Relaxed point defects in CTi2N2Ta (P63/mmc)

Each is one defect in a periodic cell, named by the atoms that it adds and removes. Nearby atoms may have rearranged, and its site needn't be the most stable one. Unless it was free, the lattice is the bulk crystal's, which may come from another functional.

One interstitial H atom (C8HN16Ta8Ti16), relaxed in r2SCAN with the lattice free:
49
Lattice="3.0039 5.2029 0 3.0039 -5.2029 0 0 0 -15.5353" pbc="T T T"
C 3.007 -5.182 -15.531
C 1.504 -2.579 -15.531
C 4.508 -2.58 -15.531
C 3.005 0.021 -15.531
Ti 3.006 -1.712 -14.314
Ti 1.504 0.888 -14.314
Ti 4.508 0.889 -14.314
Ti 3.007 3.49 -14.314
N 3.006 -3.447 -13.002
N 1.504 -0.846 -13.002
N 4.508 -0.845 -13.002
N 3.006 1.756 -13.002
Ta 3.006 -5.181 -11.661
Ta 1.504 -2.58 -11.661
Ta 4.508 -2.58 -11.661
Ta 3.006 0.022 -11.661
N 3.006 -3.447 -10.32
N 1.504 -0.846 -10.32
N 4.508 -0.845 -10.32
N 3.006 1.756 -10.32
Ti 3.006 -1.712 -9.009
Ti 1.504 0.888 -9.009
Ti 4.508 0.889 -9.008
Ti 3.007 3.49 -9.009
C 3.007 -5.182 -7.791
C 1.504 -2.579 -7.791
C 4.508 -2.58 -7.791
C 3.005 0.021 -7.791
Ti 3.01 -3.445 -6.586
Ti 4.508 -0.85 -6.586
Ti 1.504 -0.846 -6.583
Ti 3.002 1.758 -6.586
N 3.02 -1.721 -5.247
N 1.504 0.905 -5.247
N 4.508 0.889 -5.239
N 2.992 3.482 -5.247
Ta 4.508 -2.58 -3.893
H 1.504 -0.846 -3.893
Ta 3.044 0.043 -3.893
Ta 5.973 0.043 -3.893
Ta 4.508 2.58 -3.893
N 3.02 -1.721 -2.54
N 1.504 0.905 -2.54
N 4.508 0.889 -2.548
N 2.992 3.482 -2.54
Ti 3.01 -3.445 -1.201
Ti 4.508 -0.85 -1.201
Ti 1.504 -0.846 -1.204
Ti 3.002 1.758 -1.201
